Relaxed structures from a DFT study of the asymmetric 46.4° grain boundary (12 -11 5)/(16 -3 -5) (Σ29) in fcc Cu

They can include metastable forms and reference structures, such as a clean host or a free molecule. Learned potentials proposed many of the starting structures, and made any amorphous part.

A form of the boundary (Cu285), relaxed in r2SCAN:
285
Lattice="10.4247 0 0.0078 2.4529 10.4428 0.0102 3.7939 3.2048 30.3172" pbc="T T T"
Cu 3.37 6.552 0.1
Cu 5.517 7.879 0.224
Cu 7.663 9.218 0.336
Cu 7.352 0.114 0.415
Cu 9.505 1.442 0.517
Cu 1.233 2.774 0.623
Cu 3.377 4.107 0.718
Cu 5.517 5.44 0.823
Cu 7.665 6.77 0.991
Cu 9.802 8.101 1.06
Cu 11.949 9.431 1.149
Cu 1.227 0.326 1.247
Cu 3.383 1.656 1.357
Cu 5.524 2.996 1.436
Cu 7.671 4.333 1.594
Cu 9.804 5.651 1.698
Cu 11.953 6.98 1.787
Cu 3.672 8.325 1.881
Cu 5.826 9.655 2.004
Cu 5.513 0.546 2.107
Cu 7.661 1.886 2.184
Cu 9.817 3.202 2.297
Cu 1.538 4.532 2.415
Cu 3.678 5.878 2.507
Cu 5.826 7.21 2.644
Cu 7.967 8.533 2.786
Cu 10.092 9.869 2.818
Cu 9.803 0.748 2.906
Cu 1.552 2.085 3.023
Cu 3.702 3.426 3.131
Cu 5.835 4.779 3.223
Cu 7.978 6.088 3.47
Cu 10.103 7.406 3.465
Cu 12.241 8.742 3.553
Cu 3.975 10.106 3.653
Cu 3.68 0.991 3.803
Cu 5.829 2.329 3.857
Cu 8.002 3.652 4.006
Cu 10.114 4.951 4.097
Cu 12.271 6.279 4.214
Cu 3.959 7.668 4.274
Cu 6.112 9.006 4.416
Cu 7.961 1.185 4.564
Cu 8.235 10.324 4.559
Cu 10.164 2.481 4.667
Cu 1.903 3.822 4.816
Cu 3.993 5.192 4.911
Cu 6.128 6.557 5.067
Cu 10.365 9.176 5.195
Cu 8.271 7.857 5.277
Cu 12.553 10.488 5.309
Cu 1.862 1.425 5.478
Cu 4.002 2.736 5.593
Cu 6.169 4.137 5.571
Cu 10.411 6.697 5.828
Cu 12.479 8.048 5.985
Cu 4.218 9.469 6.06
Cu 8.272 5.411 6.17
Cu 6.154 1.689 6.26
Cu 8.418 2.874 6.349
Cu 6.363 10.812 6.328
Cu 10.542 4.225 6.4
Cu 4.164 6.99 6.614
Cu 2.156 5.508 6.682
Cu 6.359 8.401 6.766
Cu 10.749 10.873 6.922
Cu 8.473 9.783 7.019
Cu 10.514 1.716 7.1
Cu 4.355 4.435 7.3
Cu 2.204 3.068 7.451
Cu 6.222 6.03 7.542
Cu 10.477 8.472 7.566
Cu 6.689 3.551 7.802
Cu 12.827 9.65 7.832
Cu 8.211 7.463 7.891
Cu 10.103 6.02 8.115
Cu 4.529 11.13 8.13
Cu 4.452 2.019 8.157
Cu 4.625 8.699 8.321
Cu 12.342 7.147 8.419
Cu 9.682 3.55 8.462
Cu 6.79 1.235 8.646
Cu 7.978 5.184 8.941
Cu 4.161 6.262 8.906
Cu 6.639 10 8.896
Cu 9.283 1.007 9.051
Cu 11.765 4.688 9.144
Cu 8.934 9.342 9.429
Cu 3.549 3.932 9.559
Cu 11.321 9.035 9.762
Cu 11.179 2.272 9.892
Cu 5.846 3.371 9.935
Cu 6.014 7.566 9.91
Cu 8.171 2.859 10.071
Cu 3.213 8.328 10.075
Cu 3.063 1.623 10.239
Cu 8.359 7.107 10.327
Cu 10.753 6.679 10.42
Cu 7.839 11.466 10.602
Cu 2.661 6.013 10.778
Cu 10.258 10.96 10.897
Cu 9.988 4.358 11.03
Cu 5.1 5.431 10.99
Cu 4.948 9.781 10.959
Cu 12.89 10.469 10.973
Cu 7.497 4.886 11.241
Cu 7.315 9.182 11.36
Cu 12.422 3.726 11.484
Cu 9.749 8.645 11.7
Cu 4.398 3.112 11.832
Cu 12.169 8.095 11.949
Cu 9.465 2.048 12.034
Cu 6.862 2.548 12.069
Cu 4.277 7.499 12.057
Cu 11.937 1.437 12.265
Cu 6.689 6.933 12.274
Cu 9.157 6.323 12.49
Cu 6.334 11.243 12.561
Cu 11.533 5.764 12.688
Cu 8.765 10.682 12.843
Cu 3.547 5.183 12.953
Cu 11.291 10.17 12.994
Cu 13.791 9.58 13.125
Cu 5.992 4.604 13.177
Cu 8.522 4.031 13.295
Cu 5.771 8.983 13.375
Cu 10.939 3.491 13.465
Cu 8.197 8.393 13.644
Cu 2.924 2.881 13.778
Cu 10.644 7.835 13.886
Cu 5.364 2.288 14.017
Cu 7.903 1.743 14.143
Cu 13.113 7.251 14.058
Cu 5.129 6.668 14.26
Cu 12.844 11.64 14.282
Cu 7.594 6.084 14.461
Cu 4.838 11.029 14.562
Cu 10.032 5.526 14.701
Cu 7.251 10.439 14.82
Cu 12.45 4.939 14.929
Cu 9.733 9.894 15.002
Cu 4.461 4.343 15.16
Cu 12.233 9.329 15.151
Cu 6.961 3.778 15.31
Cu 4.244 8.733 15.382
Cu 9.444 3.233 15.492
Cu 6.662 8.146 15.611
Cu 11.856 2.643 15.75
Cu 9.1 7.588 15.851
Cu 3.85 2.032 16.03
Cu 11.566 7.004 16.051
Cu 8.792 11.929 16.169
Cu 3.581 6.421 16.254
Cu 11.33 11.384 16.294
Cu 6.05 5.837 16.426
Cu 13.77 10.791 16.533
Cu 8.497 5.279 16.668
Cu 5.755 10.181 16.847
Cu 10.923 4.689 16.937
Cu 8.173 9.641 17.016
Cu 10.702 9.068 17.135
Cu 2.904 4.092 17.186
Cu 5.403 3.502 17.318
Cu 13.147 8.489 17.359
Cu 7.929 2.99 17.469
Cu 5.161 7.907 17.624
Cu 10.361 2.429 17.75
Cu 7.537 7.349 17.821
Cu 10.005 6.739 18.037
Cu 4.757 12.235 18.046
Cu 9.832 11.124 18.243
Cu 12.417 6.173 18.255
Cu 7.229 11.624 18.278
Cu 4.525 5.577 18.363
Cu 12.296 10.56 18.479
Cu 6.945 5.027 18.612
Cu 4.272 9.946 18.828
Cu 9.379 4.49 18.952
Cu 9.198 8.786 19.071
Cu 3.804 3.203 19.339
Cu 11.594 8.241 19.322
Cu 6.706 9.314 19.282
Cu 6.436 2.711 19.415
Cu 11.746 3.891 19.353
Cu 14.033 7.659 19.534
Cu 8.855 2.206 19.709
Cu 5.942 6.993 19.892
Cu 8.335 6.565 19.985
Cu 13.631 12.049 20.072
Cu 13.482 5.344 20.237
Cu 8.523 10.813 20.241
Cu 10.681 6.106 20.401
Cu 10.849 10.301 20.376
Cu 5.515 11.4 20.42
Cu 5.373 4.637 20.55
Cu 13.145 9.739 20.753
Cu 7.761 4.33 20.882
Cu 4.929 8.984 21.168
Cu 7.411 12.664 21.261
Cu 10.056 3.672 21.416
Cu 12.533 7.41 21.406
Cu 8.716 8.488 21.37
Cu 9.905 12.437 21.666
Cu 7.013 10.122 21.85
Cu 4.352 6.525 21.893
Cu 12.069 4.973 21.991
Cu 12.165 2.542 22.181
Cu 6.592 7.652 22.197
Cu 12.242 11.653 22.155
Cu 8.483 6.209 22.421
Cu 3.868 4.022 22.48
Cu 10.006 10.121 22.509
Cu 6.217 5.2 22.746
Cu 10.472 7.642 22.77
Cu 14.49 10.604 22.861
Cu 12.34 9.237 23.011
Cu 6.18 11.956 23.212
Cu 8.221 3.889 23.293
Cu 5.945 2.799 23.389
Cu 10.335 5.271 23.546
Cu 14.538 8.164 23.63
Cu 12.531 6.681 23.697
Cu 6.152 9.447 23.912
Cu 10.331 2.86 23.984
Cu 8.276 10.798 23.963
Cu 8.422 8.261 24.142
Cu 10.54 11.983 24.051
Cu 12.476 4.203 24.252
Cu 4.216 5.624 24.327
Cu 6.283 6.975 24.484
Cu 10.526 9.535 24.74
Cu 12.692 10.936 24.719
Cu 14.832 12.247 24.834
Cu 4.142 3.184 25.003
Cu 8.423 5.815 25.035
Cu 6.33 4.496 25.117
Cu 10.566 7.115 25.245
Cu 12.701 8.48 25.401
Cu 14.791 9.85 25.495
Cu 6.53 11.191 25.644
Cu 8.733 12.487 25.748
Cu 8.459 3.348 25.753
Cu 10.582 4.666 25.895
Cu 12.735 6.004 26.037
Cu 4.423 7.392 26.098
Cu 6.58 8.721 26.215
Cu 8.692 10.02 26.306
Cu 10.866 11.343 26.455
Cu 13.015 12.681 26.509
Cu 12.719 3.566 26.659
Cu 4.454 4.93 26.759
Cu 6.591 6.266 26.847
Cu 8.716 7.584 26.842
Cu 10.86 8.893 27.089
Cu 12.992 10.245 27.181
Cu 15.142 11.587 27.289
Cu 6.891 12.924 27.406
Cu 6.602 3.803 27.494
Cu 8.727 5.139 27.526
Cu 10.868 6.461 27.668
Cu 13.016 7.794 27.804
Cu 15.156 9.14 27.897
Cu 6.878 10.47 28.015
Cu 9.033 11.786 28.127
Cu 11.182 13.126 28.205
Cu 10.869 4.017 28.308
Cu 13.022 5.347 28.431
Cu 4.741 6.692 28.524
Cu 6.89 8.021 28.614
Cu 9.023 9.338 28.718
Cu 11.17 10.676 28.875
Cu 13.312 12.016 28.955
Cu 15.467 13.346 29.065
Cu 4.745 4.241 29.162
Cu 6.892 5.571 29.252
Cu 9.029 6.902 29.321
Cu 11.177 8.232 29.489
Cu 13.317 9.565 29.594
Cu 15.461 10.898 29.689
Cu 7.189 12.23 29.794
Cu 9.342 13.557 29.897
Cu 9.031 4.454 29.976
Cu 11.177 5.793 30.087
Cu 13.324 7.12 30.212
Cu 5.02 8.426 30.317

A form of the boundary (Cu285), relaxed in r2SCAN:
285
Lattice="10.4247 0 -0.0076 2.4529 10.4428 0.0092 3.8465 3.1949 30.3128" pbc="T T T"
Cu 3.371 6.552 0.099
Cu 5.517 7.878 0.224
Cu 7.664 9.218 0.336
Cu 7.352 0.115 0.415
Cu 9.505 1.443 0.517
Cu 1.233 2.774 0.623
Cu 3.377 4.106 0.718
Cu 5.517 5.44 0.823
Cu 7.665 6.77 0.991
Cu 9.802 8.101 1.06
Cu 11.949 9.431 1.149
Cu 1.227 0.326 1.247
Cu 3.382 1.655 1.357
Cu 5.524 2.995 1.436
Cu 7.671 4.333 1.594
Cu 9.804 5.651 1.698
Cu 11.954 6.979 1.787
Cu 3.672 8.325 1.88
Cu 5.826 9.654 2.003
Cu 5.513 0.546 2.106
Cu 7.661 1.886 2.185
Cu 9.816 3.202 2.297
Cu 1.539 4.532 2.415
Cu 3.678 5.878 2.507
Cu 5.826 7.21 2.644
Cu 7.967 8.533 2.785
Cu 10.092 9.869 2.818
Cu 9.803 0.747 2.906
Cu 1.552 2.084 3.023
Cu 3.702 3.426 3.131
Cu 5.834 4.779 3.223
Cu 7.978 6.087 3.47
Cu 10.103 7.406 3.465
Cu 12.241 8.741 3.552
Cu 3.976 10.105 3.652
Cu 3.68 0.99 3.802
Cu 5.829 2.328 3.857
Cu 8.002 3.652 4.008
Cu 10.114 4.951 4.097
Cu 12.27 6.279 4.213
Cu 3.959 7.667 4.274
Cu 6.112 9.005 4.416
Cu 7.962 1.185 4.565
Cu 8.236 10.323 4.558
Cu 10.164 2.481 4.668
Cu 1.903 3.822 4.817
Cu 3.993 5.192 4.911
Cu 6.129 6.556 5.068
Cu 10.365 9.175 5.195
Cu 8.271 7.857 5.274
Cu 12.554 10.487 5.308
Cu 1.864 1.424 5.477
Cu 4.003 2.735 5.593
Cu 6.168 4.137 5.571
Cu 10.41 6.698 5.828
Cu 12.479 8.047 5.984
Cu 4.219 9.468 6.059
Cu 8.271 5.411 6.168
Cu 6.155 1.688 6.26
Cu 6.365 10.811 6.328
Cu 8.418 2.875 6.353
Cu 10.541 4.225 6.398
Cu 4.165 6.989 6.615
Cu 2.154 5.509 6.681
Cu 6.361 8.4 6.766
Cu 10.751 10.873 6.923
Cu 8.475 9.782 7.018
Cu 10.515 1.715 7.098
Cu 4.352 4.437 7.299
Cu 2.204 3.069 7.45
Cu 6.224 6.029 7.544
Cu 10.48 8.472 7.566
Cu 6.683 3.551 7.802
Cu 12.829 9.649 7.83
Cu 8.216 7.46 7.887
Cu 10.108 6.019 8.116
Cu 4.531 11.131 8.13
Cu 4.454 2.02 8.156
Cu 4.627 8.699 8.32
Cu 12.346 7.148 8.42
Cu 9.695 3.548 8.465
Cu 6.792 1.235 8.646
Cu 7.984 5.178 8.937
Cu 4.164 6.262 8.907
Cu 6.641 10 8.896
Cu 9.288 1.006 9.051
Cu 11.772 4.69 9.146
Cu 8.936 9.339 9.428
Cu 3.556 3.932 9.56
Cu 11.324 9.034 9.762
Cu 11.183 2.269 9.897
Cu 5.851 3.368 9.938
Cu 6.013 7.568 9.913
Cu 8.176 2.858 10.069
Cu 3.216 8.329 10.076
Cu 3.067 1.623 10.24
Cu 8.36 7.104 10.324
Cu 10.755 6.678 10.42
Cu 7.843 11.464 10.603
Cu 2.665 6.014 10.78
Cu 10.261 10.959 10.896
Cu 9.993 4.356 11.031
Cu 5.105 5.43 10.99
Cu 4.951 9.782 10.961
Cu 12.893 10.468 10.975
Cu 7.502 4.884 11.239
Cu 7.318 9.18 11.36
Cu 12.428 3.725 11.485
Cu 9.752 8.643 11.699
Cu 4.403 3.111 11.834
Cu 12.172 8.094 11.949
Cu 9.468 2.047 12.034
Cu 6.867 2.546 12.068
Cu 4.281 7.498 12.057
Cu 11.941 1.436 12.267
Cu 6.693 6.931 12.274
Cu 9.161 6.322 12.489
Cu 6.338 11.242 12.562
Cu 11.537 5.763 12.688
Cu 8.768 10.681 12.843
Cu 3.552 5.182 12.953
Cu 11.294 10.168 12.994
Cu 13.794 9.579 13.126
Cu 5.997 4.602 13.177
Cu 8.526 4.03 13.295
Cu 5.775 8.982 13.376
Cu 10.943 3.489 13.465
Cu 8.201 8.392 13.644
Cu 2.929 2.88 13.779
Cu 10.648 7.834 13.886
Cu 5.369 2.287 14.018
Cu 7.906 1.742 14.143
Cu 13.117 7.25 14.058
Cu 5.133 6.667 14.261
Cu 12.847 11.639 14.282
Cu 7.598 6.083 14.461
Cu 4.842 11.028 14.562
Cu 10.036 5.525 14.7
Cu 7.254 10.438 14.82
Cu 12.455 4.938 14.929
Cu 9.736 9.893 15.002
Cu 4.466 4.343 15.161
Cu 12.236 9.327 15.152
Cu 6.966 3.777 15.31
Cu 4.248 8.731 15.383
Cu 9.448 3.232 15.492
Cu 6.666 8.144 15.612
Cu 11.86 2.642 15.75
Cu 9.104 7.587 15.851
Cu 3.855 2.031 16.03
Cu 11.569 7.002 16.051
Cu 8.796 11.927 16.169
Cu 3.585 6.42 16.255
Cu 11.333 11.383 16.295
Cu 6.054 5.836 16.426
Cu 13.773 10.79 16.533
Cu 8.501 5.278 16.668
Cu 5.759 10.18 16.847
Cu 10.927 4.688 16.936
Cu 8.176 9.639 17.017
Cu 10.705 9.067 17.135
Cu 2.908 4.091 17.186
Cu 5.408 3.501 17.318
Cu 13.15 8.488 17.359
Cu 7.934 2.989 17.469
Cu 5.165 7.906 17.624
Cu 10.364 2.428 17.75
Cu 7.541 7.347 17.823
Cu 10.009 6.739 18.038
Cu 4.761 12.234 18.045
Cu 9.835 11.124 18.244
Cu 12.421 6.171 18.255
Cu 7.234 11.622 18.278
Cu 4.53 5.575 18.363
Cu 12.299 10.559 18.478
Cu 6.95 5.026 18.613
Cu 4.274 9.944 18.827
Cu 9.384 4.49 18.952
Cu 9.2 8.785 19.073
Cu 3.809 3.202 19.337
Cu 11.597 8.24 19.322
Cu 6.709 9.313 19.281
Cu 6.441 2.71 19.416
Cu 11.751 3.887 19.352
Cu 14.037 7.656 19.533
Cu 8.859 2.206 19.709
Cu 5.947 6.991 19.892
Cu 8.342 6.566 19.988
Cu 13.635 12.047 20.072
Cu 13.486 5.341 20.237
Cu 8.526 10.812 20.244
Cu 10.689 6.101 20.399
Cu 10.851 10.301 20.374
Cu 5.519 11.401 20.415
Cu 5.378 4.635 20.55
Cu 13.147 9.738 20.752
Cu 7.766 4.33 20.884
Cu 4.93 8.98 21.166
Cu 7.414 12.664 21.261
Cu 10.061 3.669 21.416
Cu 12.538 7.408 21.405
Cu 8.718 8.491 21.375
Cu 9.91 12.435 21.666
Cu 7.008 10.121 21.847
Cu 4.356 6.522 21.892
Cu 12.075 4.971 21.992
Cu 12.171 2.539 22.182
Cu 6.594 7.651 22.196
Cu 12.249 11.649 22.157
Cu 8.486 6.21 22.425
Cu 3.873 4.02 22.482
Cu 10.019 10.118 22.51
Cu 6.222 5.198 22.746
Cu 10.478 7.64 22.768
Cu 14.498 10.601 22.862
Cu 12.35 9.232 23.013
Cu 6.187 11.955 23.214
Cu 8.227 3.888 23.294
Cu 5.951 2.797 23.39
Cu 10.341 5.27 23.546
Cu 14.548 8.16 23.631
Cu 12.537 6.68 23.697
Cu 6.161 9.444 23.914
Cu 10.338 2.859 23.984
Cu 8.284 10.795 23.959
Cu 8.431 8.259 24.145
Cu 10.547 11.982 24.053
Cu 12.483 4.201 24.253
Cu 4.223 5.623 24.328
Cu 6.292 6.972 24.484
Cu 10.534 9.533 24.741
Cu 12.699 10.934 24.72
Cu 14.838 12.246 24.835
Cu 4.149 3.182 25.004
Cu 8.431 5.812 25.038
Cu 6.337 4.494 25.118
Cu 10.573 7.114 25.244
Cu 12.709 8.478 25.401
Cu 14.799 9.848 25.495
Cu 6.538 11.189 25.644
Cu 8.74 12.484 25.747
Cu 8.466 3.346 25.754
Cu 10.59 4.665 25.896
Cu 12.743 6.002 26.038
Cu 4.432 7.39 26.099
Cu 6.588 8.718 26.216
Cu 8.7 10.018 26.304
Cu 10.873 11.341 26.455
Cu 13.022 12.679 26.51
Cu 12.726 3.565 26.66
Cu 4.461 4.928 26.76
Cu 6.599 6.264 26.848
Cu 8.724 7.582 26.843
Cu 10.868 8.891 27.089
Cu 13 10.244 27.181
Cu 15.15 11.585 27.289
Cu 6.899 12.922 27.407
Cu 6.61 3.8 27.494
Cu 8.735 5.137 27.527
Cu 10.876 6.46 27.668
Cu 13.024 7.792 27.805
Cu 15.163 9.137 27.897
Cu 6.886 10.468 28.015
Cu 9.041 11.783 28.127
Cu 11.189 13.124 28.206
Cu 10.876 4.015 28.309
Cu 13.03 5.345 28.432
Cu 4.749 6.69 28.525
Cu 6.898 8.019 28.615
Cu 9.031 9.336 28.718
Cu 11.178 10.674 28.876
Cu 13.32 12.014 28.956
Cu 15.475 13.344 29.065
Cu 4.753 4.238 29.163
Cu 6.9 5.568 29.252
Cu 9.037 6.9 29.322
Cu 11.185 8.23 29.489
Cu 13.325 9.563 29.594
Cu 15.469 10.895 29.689
Cu 7.197 12.227 29.795
Cu 9.35 13.555 29.897
Cu 9.038 4.452 29.977
Cu 11.185 5.791 30.088
Cu 13.331 7.117 30.213
Cu 5.073 8.416 30.313
